Relaxed structures from a DFT study of CF4 adsorbed on hydroxylated wurtzite ZnO(10-10), with 3.0 terminal OH, 3.0 bridging OH and 3.0 H2O per nm²

They can include metastable forms and reference structures, such as a clean host or a free molecule. Learned potentials proposed many of the starting structures, and made any amorphous part.

A slab (CF4H32O80Zn64), relaxed in r2SCAN+rVV10 with the first 88 atoms held:
181
Lattice="12.9027 0 0 0 10.3924 0 0 0 31" pbc="T T F"
H 1.854 4.167 5.003
H 8.318 4.17 5.008
H 1.847 9.373 5
H 8.319 9.37 5.009
H 6.069 4.037 5.57
H 12.515 4.037 5.569
H 6.075 9.238 5.571
H 12.517 9.236 5.568
O 1.286 4.003 5.761
O 5.088 4.026 5.765
O 7.744 4.007 5.762
O 11.533 4.026 5.764
O 1.282 9.206 5.76
O 5.092 9.226 5.764
O 7.747 9.205 5.763
O 11.533 9.224 5.76
H 4.942 3.122 6.176
H 11.389 3.121 6.174
H 4.946 8.321 6.171
H 11.388 8.32 6.169
H 1.544 2.453 6.562
H 7.999 2.456 6.565
H 1.546 7.647 6.561
H 8.002 7.651 6.565
O 4.84 1.925 7.349
O 11.291 1.925 7.347
Zn 1.596 5.087 7.326
Zn 8.048 5.091 7.327
O 4.841 7.121 7.347
O 11.292 7.121 7.347
Zn 1.595 10.286 7.326
Zn 8.048 10.287 7.33
Zn 4.858 0.016 7.388
Zn 11.307 0.016 7.384
O 1.598 1.899 7.387
O 8.049 1.902 7.389
Zn 4.857 5.213 7.388
Zn 11.308 5.212 7.388
O 1.599 7.095 7.386
O 8.051 7.097 7.39
Zn 3.285 2.573 8.286
Zn 6.37 2.577 8.334
Zn 9.738 2.574 8.288
Zn 12.822 2.575 8.333
O 3.223 4.545 8.29
O 9.675 4.546 8.292
Zn 3.287 7.769 8.285
Zn 6.372 7.772 8.333
Zn 9.739 7.77 8.288
Zn 12.823 7.772 8.332
O 3.223 9.742 8.289
O 9.676 9.742 8.292
O 0.008 4.541 8.365
O 6.46 4.542 8.366
O 0.007 9.737 8.365
O 6.46 9.737 8.367
O 3.217 1.942 10.145
O 9.669 1.943 10.146
O 3.217 7.139 10.144
O 9.669 7.139 10.147
O 0 1.941 10.18
O 6.451 1.942 10.181
Zn 0.002 5.164 10.217
Zn 3.221 5.161 10.169
Zn 6.453 5.164 10.218
Zn 9.673 5.161 10.171
O 0 7.138 10.18
O 6.451 7.138 10.181
Zn 0.001 10.359 10.217
Zn 3.221 10.357 10.169
Zn 6.452 10.36 10.218
Zn 9.673 10.357 10.171
Zn 1.617 2.58 11.08
Zn 4.825 2.575 11.082
Zn 8.068 2.58 11.08
Zn 11.278 2.576 11.082
O 1.624 4.546 11.136
O 4.824 4.545 11.131
O 8.075 4.546 11.136
O 11.277 4.545 11.132
Zn 1.617 7.777 11.079
Zn 4.826 7.771 11.081
Zn 8.068 7.777 11.08
Zn 11.279 7.772 11.082
O 1.623 9.742 11.136
O 4.824 9.74 11.131
O 8.075 9.743 11.136
O 11.276 9.74 11.132
O 1.599 1.962 12.952
O 4.843 1.96 12.957
O 8.048 1.963 12.952
O 11.295 1.96 12.957
Zn 1.609 5.191 12.988
Zn 4.84 5.184 12.984
Zn 8.055 5.192 12.987
Zn 11.293 5.184 12.984
O 1.599 7.16 12.951
O 4.843 7.157 12.957
O 8.048 7.161 12.953
O 11.294 7.157 12.957
Zn 1.609 10.386 12.989
Zn 4.841 10.379 12.984
Zn 8.058 10.387 12.989
Zn 11.293 10.38 12.984
Zn -0.001 2.58 13.916
Zn 3.217 2.583 13.877
Zn 6.448 2.581 13.918
Zn 9.668 2.583 13.874
O 0.003 4.558 13.924
O 3.222 4.556 13.903
O 6.452 4.559 13.929
O 9.67 4.555 13.895
Zn 3.217 7.78 13.877
Zn 6.448 7.777 13.918
Zn 9.668 7.782 13.874
Zn 12.901 7.777 13.915
O 0.002 9.755 13.929
O 3.221 9.752 13.904
O 6.453 9.755 13.929
O 9.673 9.754 13.903
O 3.21 1.959 15.725
O 9.662 1.959 15.722
Zn 3.3 5.191 15.749
Zn 9.741 5.196 15.736
O 3.21 7.156 15.725
O 9.661 7.161 15.723
Zn 9.752 10.387 15.75
O 6.448 1.966 15.796
O 12.899 1.965 15.793
Zn 6.381 5.189 15.789
Zn 12.837 5.188 15.783
O 6.447 7.162 15.796
O 12.899 7.161 15.791
Zn 3.3 10.387 15.751
Zn 6.383 10.385 15.789
Zn 12.836 10.385 15.788
Zn 4.814 2.633 16.701
Zn 11.266 2.636 16.692
O 1.619 4.514 16.688
O 4.831 4.542 16.735
O 8.069 4.517 16.692
O 11.275 4.546 16.712
Zn 4.813 7.829 16.702
Zn 11.268 7.83 16.698
O 1.619 9.71 16.694
O 4.833 9.738 16.735
O 8.071 9.713 16.696
O 11.284 9.739 16.735
Zn 1.621 2.508 16.765
Zn 8.075 2.511 16.761
Zn 1.62 7.703 16.763
Zn 8.073 7.705 16.764
H 1.666 5.067 17.513
H 8.125 5.072 17.515
H 1.67 10.266 17.517
H 8.124 10.267 17.519
H 4.732 0.544 17.914
H 11.189 0.546 17.909
H 4.727 5.739 17.913
H 11.178 5.724 17.866
O 1.931 1.419 18.325
O 4.584 1.447 18.324
O 8.393 1.434 18.328
O 11.043 1.45 18.319
O 1.923 6.616 18.325
O 4.58 6.642 18.324
O 8.39 6.619 18.325
O 11.05 6.621 18.307
H 3.601 1.457 18.516
H 10.06 1.463 18.512
H 10.071 6.638 18.512
H 3.598 6.653 18.518
H 1.36 1.59 19.078
H 7.826 1.599 19.085
H 1.344 6.771 19.077
H 7.82 6.778 19.082
F 12.871 3.884 19.197
F 10.809 3.955 19.869
C 12.07 3.917 20.259
F 12.28 2.837 20.993
F 12.347 4.997 20.973

A slab (CF4H32O80Zn64), relaxed in r2SCAN+rVV10 with the first 88 atoms held:
181
Lattice="12.9027 0 0 0 10.3924 0 0 0 31" pbc="T T F"
H 1.854 4.167 5.003
H 8.318 4.17 5.008
H 1.847 9.373 5
H 8.319 9.37 5.009
H 6.069 4.037 5.57
H 12.515 4.037 5.569
H 6.075 9.238 5.571
H 12.517 9.236 5.568
O 1.286 4.003 5.761
O 5.088 4.026 5.765
O 7.744 4.007 5.762
O 11.533 4.026 5.764
O 1.282 9.206 5.76
O 5.092 9.226 5.764
O 7.747 9.205 5.763
O 11.533 9.224 5.76
H 4.942 3.122 6.176
H 11.389 3.121 6.174
H 4.946 8.321 6.171
H 11.388 8.32 6.169
H 1.544 2.453 6.562
H 7.999 2.456 6.565
H 1.546 7.647 6.561
H 8.002 7.651 6.565
O 4.84 1.925 7.349
O 11.291 1.925 7.347
Zn 1.596 5.087 7.326
Zn 8.048 5.091 7.327
O 4.841 7.121 7.347
O 11.292 7.121 7.347
Zn 1.595 10.286 7.326
Zn 8.048 10.287 7.33
Zn 4.858 0.016 7.388
Zn 11.307 0.016 7.384
O 1.598 1.899 7.387
O 8.049 1.902 7.389
Zn 4.857 5.213 7.388
Zn 11.308 5.212 7.388
O 1.599 7.095 7.386
O 8.051 7.097 7.39
Zn 3.285 2.573 8.286
Zn 6.37 2.577 8.334
Zn 9.738 2.574 8.288
Zn 12.822 2.575 8.333
O 3.223 4.545 8.29
O 9.675 4.546 8.292
Zn 3.287 7.769 8.285
Zn 6.372 7.772 8.333
Zn 9.739 7.77 8.288
Zn 12.823 7.772 8.332
O 3.223 9.742 8.289
O 9.676 9.742 8.292
O 0.008 4.541 8.365
O 6.46 4.542 8.366
O 0.007 9.737 8.365
O 6.46 9.737 8.367
O 3.217 1.942 10.145
O 9.669 1.943 10.146
O 3.217 7.139 10.144
O 9.669 7.139 10.147
O 0 1.941 10.18
O 6.451 1.942 10.181
Zn 0.002 5.164 10.217
Zn 3.221 5.161 10.169
Zn 6.453 5.164 10.218
Zn 9.673 5.161 10.171
O 0 7.138 10.18
O 6.451 7.138 10.181
Zn 0.001 10.359 10.217
Zn 3.221 10.357 10.169
Zn 6.452 10.36 10.218
Zn 9.673 10.357 10.171
Zn 1.617 2.58 11.08
Zn 4.825 2.575 11.082
Zn 8.068 2.58 11.08
Zn 11.278 2.576 11.082
O 1.624 4.546 11.136
O 4.824 4.545 11.131
O 8.075 4.546 11.136
O 11.277 4.545 11.132
Zn 1.617 7.777 11.079
Zn 4.826 7.771 11.081
Zn 8.068 7.777 11.08
Zn 11.279 7.772 11.082
O 1.623 9.742 11.136
O 4.824 9.74 11.131
O 8.075 9.743 11.136
O 11.276 9.74 11.132
O 1.599 1.963 12.952
O 4.843 1.96 12.957
O 8.048 1.964 12.953
O 11.294 1.96 12.957
Zn 1.609 5.19 12.989
Zn 4.841 5.183 12.984
Zn 8.059 5.19 12.989
Zn 11.293 5.184 12.985
O 1.599 7.158 12.951
O 4.843 7.156 12.956
O 8.048 7.159 12.952
O 11.295 7.156 12.957
Zn 1.609 10.386 12.988
Zn 4.841 10.379 12.984
Zn 8.055 10.388 12.987
Zn 11.293 10.38 12.984
Zn 3.217 2.583 13.878
Zn 6.448 2.58 13.918
Zn 9.668 2.586 13.874
Zn 12.901 2.581 13.915
O 0.003 4.558 13.928
O 3.222 4.556 13.904
O 6.454 4.558 13.929
O 9.673 4.558 13.903
Zn 0 7.776 13.915
Zn 3.218 7.779 13.877
Zn 6.449 7.776 13.917
Zn 9.668 7.779 13.874
O 0.003 9.753 13.924
O 3.222 9.751 13.902
O 6.452 9.754 13.929
O 9.67 9.751 13.895
Zn 9.741 -0.001 15.736
O 3.211 1.959 15.725
O 9.661 1.964 15.723
Zn 9.753 5.189 15.75
O 3.211 7.154 15.725
O 9.662 7.154 15.722
Zn 3.3 10.386 15.749
O 6.447 1.965 15.796
O 12.899 1.964 15.791
Zn 3.3 5.19 15.75
Zn 6.384 5.188 15.788
Zn 12.837 5.187 15.788
O 6.449 7.161 15.795
O 12.9 7.16 15.793
Zn 6.381 10.384 15.788
Zn 12.837 10.384 15.782
Zn 4.814 2.632 16.702
Zn 11.268 2.632 16.698
O 1.62 4.512 16.693
O 4.833 4.541 16.735
O 8.072 4.516 16.696
O 11.285 4.541 16.736
Zn 4.815 7.828 16.701
Zn 11.267 7.832 16.691
O 1.62 9.709 16.687
O 4.832 9.737 16.735
O 8.069 9.712 16.691
O 11.275 9.741 16.711
Zn 1.621 2.505 16.763
Zn 8.073 2.508 16.764
Zn 1.622 7.703 16.764
Zn 8.075 7.706 16.76
H 1.671 5.069 17.517
H 8.124 5.07 17.519
H 1.666 10.261 17.513
H 8.125 10.267 17.515
H 4.728 0.541 17.913
H 11.178 0.527 17.868
H 4.734 5.739 17.913
H 11.19 5.741 17.909
O 1.923 1.418 18.326
O 4.58 1.445 18.324
O 8.391 1.422 18.325
O 11.05 1.423 18.308
O 1.932 6.613 18.323
O 4.586 6.642 18.323
O 8.394 6.629 18.328
O 11.045 6.646 18.319
H 10.07 1.442 18.513
H 3.599 1.455 18.518
H 3.603 6.652 18.515
H 10.061 6.659 18.513
H 1.345 1.573 19.077
H 7.82 1.58 19.082
H 1.361 6.781 19.077
H 7.827 6.794 19.085
F 12.87 9.089 19.19
F 10.815 9.136 19.88
C 12.079 9.1 20.259
F 12.304 8.01 20.974
F 12.355 10.17 20.988

A slab (CF4H32O80Zn64), relaxed in r2SCAN+rVV10 with the first 88 atoms held:
181
Lattice="12.9027 0 0 0 10.3924 0 0 0 31" pbc="T T F"
H 1.854 4.167 5.003
H 8.318 4.17 5.008
H 1.847 9.373 5
H 8.319 9.37 5.009
H 6.069 4.037 5.57
H 12.515 4.037 5.569
H 6.075 9.238 5.571
H 12.517 9.236 5.568
O 1.286 4.003 5.761
O 5.088 4.026 5.765
O 7.744 4.007 5.762
O 11.533 4.026 5.764
O 1.282 9.206 5.76
O 5.092 9.226 5.764
O 7.747 9.205 5.763
O 11.533 9.224 5.76
H 4.942 3.122 6.176
H 11.389 3.121 6.174
H 4.946 8.321 6.171
H 11.388 8.32 6.169
H 1.544 2.453 6.562
H 7.999 2.456 6.565
H 1.546 7.647 6.561
H 8.002 7.651 6.565
O 4.84 1.925 7.349
O 11.291 1.925 7.347
Zn 1.596 5.087 7.326
Zn 8.048 5.091 7.327
O 4.841 7.121 7.347
O 11.292 7.121 7.347
Zn 1.595 10.286 7.326
Zn 8.048 10.287 7.33
Zn 4.858 0.016 7.388
Zn 11.307 0.016 7.384
O 1.598 1.899 7.387
O 8.049 1.902 7.389
Zn 4.857 5.213 7.388
Zn 11.308 5.212 7.388
O 1.599 7.095 7.386
O 8.051 7.097 7.39
Zn 3.285 2.573 8.286
Zn 6.37 2.577 8.334
Zn 9.738 2.574 8.288
Zn 12.822 2.575 8.333
O 3.223 4.545 8.29
O 9.675 4.546 8.292
Zn 3.287 7.769 8.285
Zn 6.372 7.772 8.333
Zn 9.739 7.77 8.288
Zn 12.823 7.772 8.332
O 3.223 9.742 8.289
O 9.676 9.742 8.292
O 0.008 4.541 8.365
O 6.46 4.542 8.366
O 0.007 9.737 8.365
O 6.46 9.737 8.367
O 3.217 1.942 10.145
O 9.669 1.943 10.146
O 3.217 7.139 10.144
O 9.669 7.139 10.147
O 0 1.941 10.18
O 6.451 1.942 10.181
Zn 0.002 5.164 10.217
Zn 3.221 5.161 10.169
Zn 6.453 5.164 10.218
Zn 9.673 5.161 10.171
O 0 7.138 10.18
O 6.451 7.138 10.181
Zn 0.001 10.359 10.217
Zn 3.221 10.357 10.169
Zn 6.452 10.36 10.218
Zn 9.673 10.357 10.171
Zn 1.617 2.58 11.08
Zn 4.825 2.575 11.082
Zn 8.068 2.58 11.08
Zn 11.278 2.576 11.082
O 1.624 4.546 11.136
O 4.824 4.545 11.131
O 8.075 4.546 11.136
O 11.277 4.545 11.132
Zn 1.617 7.777 11.079
Zn 4.826 7.771 11.081
Zn 8.068 7.777 11.08
Zn 11.279 7.772 11.082
O 1.623 9.742 11.136
O 4.824 9.74 11.131
O 8.075 9.743 11.136
O 11.276 9.74 11.132
O 1.598 1.963 12.953
O 4.841 1.961 12.958
O 8.048 1.964 12.953
O 11.293 1.96 12.956
Zn 1.608 5.19 12.989
Zn 4.84 5.183 12.984
Zn 8.059 5.191 12.989
Zn 11.292 5.184 12.984
O 1.598 7.159 12.951
O 4.843 7.156 12.956
O 8.049 7.16 12.952
O 11.293 7.156 12.956
Zn 1.607 10.387 12.988
Zn 4.841 10.38 12.983
Zn 8.059 10.387 12.989
Zn 11.291 10.38 12.984
Zn 3.216 2.584 13.879
Zn 6.448 2.581 13.918
Zn 9.668 2.584 13.876
Zn 12.9 2.581 13.914
O 0.002 4.558 13.926
O 3.221 4.556 13.904
O 6.454 4.559 13.927
O 9.672 4.557 13.903
Zn 3.217 7.779 13.875
Zn 6.449 7.778 13.914
Zn 9.668 7.78 13.876
Zn 12.9 7.776 13.914
O 0.001 9.754 13.924
O 3.222 9.752 13.9
O 6.453 9.755 13.927
O 9.672 9.753 13.903
O 3.208 1.963 15.729
O 9.66 1.96 15.724
Zn 9.751 5.192 15.749
O 3.212 7.154 15.722
O 9.662 7.157 15.724
Zn 3.298 10.389 15.744
Zn 9.751 10.388 15.748
O 6.444 1.967 15.796
O 12.895 1.964 15.791
Zn 3.301 5.189 15.751
Zn 6.384 5.189 15.786
Zn 12.831 5.188 15.784
O 6.447 7.163 15.792
O 12.897 7.16 15.791
Zn 6.384 10.387 15.785
Zn 12.834 10.383 15.783
Zn 4.812 2.635 16.706
Zn 11.265 2.634 16.7
O 1.616 4.513 16.688
O 4.836 4.544 16.734
O 8.07 4.516 16.693
O 11.283 4.542 16.734
Zn 4.815 7.832 16.694
Zn 11.267 7.829 16.699
O 1.619 9.708 16.68
O 4.831 9.74 16.73
O 8.069 9.713 16.692
O 11.284 9.738 16.732
Zn 1.616 2.505 16.763
Zn 8.072 2.51 16.761
Zn 1.622 7.705 16.756
Zn 8.073 7.706 16.759
H 1.658 5.064 17.512
H 8.121 5.073 17.515
H 1.671 10.274 17.501
H 8.121 10.269 17.515
H 4.725 0.531 17.9
H 11.184 0.54 17.905
H 4.728 5.747 17.914
H 11.184 5.74 17.913
O 1.902 1.393 18.315
O 4.58 1.433 18.32
O 8.383 1.426 18.324
O 11.041 1.443 18.32
O 1.923 6.635 18.33
O 8.38 6.622 18.323
O 11.038 6.644 18.322
O 4.584 6.652 18.322
H 3.604 1.439 18.525
H 10.06 1.456 18.517
H 3.603 6.668 18.518
H 10.056 6.656 18.516
H 1.277 1.507 19.036
H 7.811 1.586 19.079
H 1.34 6.815 19.073
H 7.807 6.785 19.077
F 3.342 4.016 19.312
F 1.245 4.004 19.859
C 2.489 4.021 20.325
F 2.688 2.95 21.076
F 2.67 5.111 21.051

A slab (CF4H32O80Zn64), relaxed in r2SCAN+rVV10 with the first 88 atoms held:
181
Lattice="12.9027 0 0 0 10.3924 0 0 0 31" pbc="T T F"
H 1.854 4.167 5.003
H 8.318 4.17 5.008
H 1.847 9.373 5
H 8.319 9.37 5.009
H 6.069 4.037 5.57
H 12.515 4.037 5.569
H 6.075 9.238 5.571
H 12.517 9.236 5.568
O 1.286 4.003 5.761
O 5.088 4.026 5.765
O 7.744 4.007 5.762
O 11.533 4.026 5.764
O 1.282 9.206 5.76
O 5.092 9.226 5.764
O 7.747 9.205 5.763
O 11.533 9.224 5.76
H 4.942 3.122 6.176
H 11.389 3.121 6.174
H 4.946 8.321 6.171
H 11.388 8.32 6.169
H 1.544 2.453 6.562
H 7.999 2.456 6.565
H 1.546 7.647 6.561
H 8.002 7.651 6.565
O 4.84 1.925 7.349
O 11.291 1.925 7.347
Zn 1.596 5.087 7.326
Zn 8.048 5.091 7.327
O 4.841 7.121 7.347
O 11.292 7.121 7.347
Zn 1.595 10.286 7.326
Zn 8.048 10.287 7.33
Zn 4.858 0.016 7.388
Zn 11.307 0.016 7.384
O 1.598 1.899 7.387
O 8.049 1.902 7.389
Zn 4.857 5.213 7.388
Zn 11.308 5.212 7.388
O 1.599 7.095 7.386
O 8.051 7.097 7.39
Zn 3.285 2.573 8.286
Zn 6.37 2.577 8.334
Zn 9.738 2.574 8.288
Zn 12.822 2.575 8.333
O 3.223 4.545 8.29
O 9.675 4.546 8.292
Zn 3.287 7.769 8.285
Zn 6.372 7.772 8.333
Zn 9.739 7.77 8.288
Zn 12.823 7.772 8.332
O 3.223 9.742 8.289
O 9.676 9.742 8.292
O 0.008 4.541 8.365
O 6.46 4.542 8.366
O 0.007 9.737 8.365
O 6.46 9.737 8.367
O 3.217 1.942 10.145
O 9.669 1.943 10.146
O 3.217 7.139 10.144
O 9.669 7.139 10.147
O 0 1.941 10.18
O 6.451 1.942 10.181
Zn 0.002 5.164 10.217
Zn 3.221 5.161 10.169
Zn 6.453 5.164 10.218
Zn 9.673 5.161 10.171
O 0 7.138 10.18
O 6.451 7.138 10.181
Zn 0.001 10.359 10.217
Zn 3.221 10.357 10.169
Zn 6.452 10.36 10.218
Zn 9.673 10.357 10.171
Zn 1.617 2.58 11.08
Zn 4.825 2.575 11.082
Zn 8.068 2.58 11.08
Zn 11.278 2.576 11.082
O 1.624 4.546 11.136
O 4.824 4.545 11.131
O 8.075 4.546 11.136
O 11.277 4.545 11.132
Zn 1.617 7.777 11.079
Zn 4.826 7.771 11.081
Zn 8.068 7.777 11.08
Zn 11.279 7.772 11.082
O 1.623 9.742 11.136
O 4.824 9.74 11.131
O 8.075 9.743 11.136
O 11.276 9.74 11.132
O 1.599 1.963 12.952
O 4.842 1.96 12.957
O 8.047 1.964 12.953
O 11.294 1.96 12.956
Zn 1.609 5.19 12.989
Zn 4.84 5.183 12.984
Zn 8.058 5.19 12.989
Zn 11.293 5.184 12.985
O 1.599 7.159 12.951
O 4.842 7.156 12.956
O 8.047 7.159 12.952
O 11.294 7.156 12.957
Zn 1.609 10.387 12.988
Zn 4.84 10.379 12.984
Zn 8.055 10.388 12.987
Zn 11.292 10.38 12.984
Zn 3.217 2.583 13.878
Zn 6.448 2.58 13.918
Zn 9.668 2.585 13.874
Zn 12.901 2.581 13.914
O 0.002 4.559 13.928
O 3.221 4.556 13.904
O 6.453 4.558 13.929
O 9.672 4.557 13.902
Zn -0.001 7.776 13.915
Zn 3.217 7.779 13.877
Zn 6.448 7.776 13.917
Zn 9.668 7.779 13.874
O 0.003 9.753 13.924
O 3.221 9.752 13.903
O 6.451 9.754 13.929
O 9.669 9.751 13.895
O 3.209 1.959 15.726
O 9.66 1.963 15.722
Zn 9.751 5.19 15.749
O 3.209 7.155 15.725
O 9.661 7.154 15.722
Zn 3.298 10.386 15.75
Zn 9.74 10.391 15.736
O 6.446 1.965 15.797
O 12.899 1.964 15.79
Zn 3.299 5.19 15.751
Zn 6.383 5.188 15.789
Zn 12.836 5.188 15.788
O 6.447 7.161 15.795
O 12.898 7.161 15.793
Zn 6.38 10.384 15.789
Zn 12.837 10.384 15.782
Zn 4.813 2.632 16.702
Zn 11.267 2.632 16.697
O 1.618 4.513 16.694
O 4.832 4.541 16.735
O 8.07 4.515 16.695
O 11.284 4.541 16.734
Zn 4.813 7.828 16.701
Zn 11.265 7.832 16.692
O 1.618 9.71 16.689
O 4.83 9.737 16.735
O 8.069 9.712 16.691
O 11.275 9.741 16.71
Zn 1.619 2.506 16.763
Zn 8.073 2.507 16.764
Zn 1.62 7.704 16.764
Zn 8.074 7.706 16.76
H 1.669 5.069 17.518
H 8.123 5.069 17.519
H 1.665 10.263 17.514
H 8.125 10.267 17.515
H 4.726 0.542 17.913
H 11.179 0.527 17.864
H 4.731 5.739 17.913
H 11.187 5.739 17.906
O 1.921 1.419 18.325
O 4.579 1.445 18.324
O 8.391 1.421 18.325
O 11.05 1.423 18.305
O 1.929 6.616 18.325
O 4.583 6.643 18.323
O 8.392 6.628 18.327
O 11.041 6.643 18.317
H 10.071 1.44 18.511
H 3.597 1.456 18.518
H 3.601 6.653 18.516
H 10.057 6.656 18.51
H 1.342 1.574 19.077
H 7.821 1.58 19.082
H 1.359 6.787 19.079
H 7.826 6.794 19.085
F 12.818 9.07 19.229
F 10.732 9.143 19.823
C 11.978 9.104 20.261
F 12.158 8.023 21.002
F 12.229 10.183 20.985
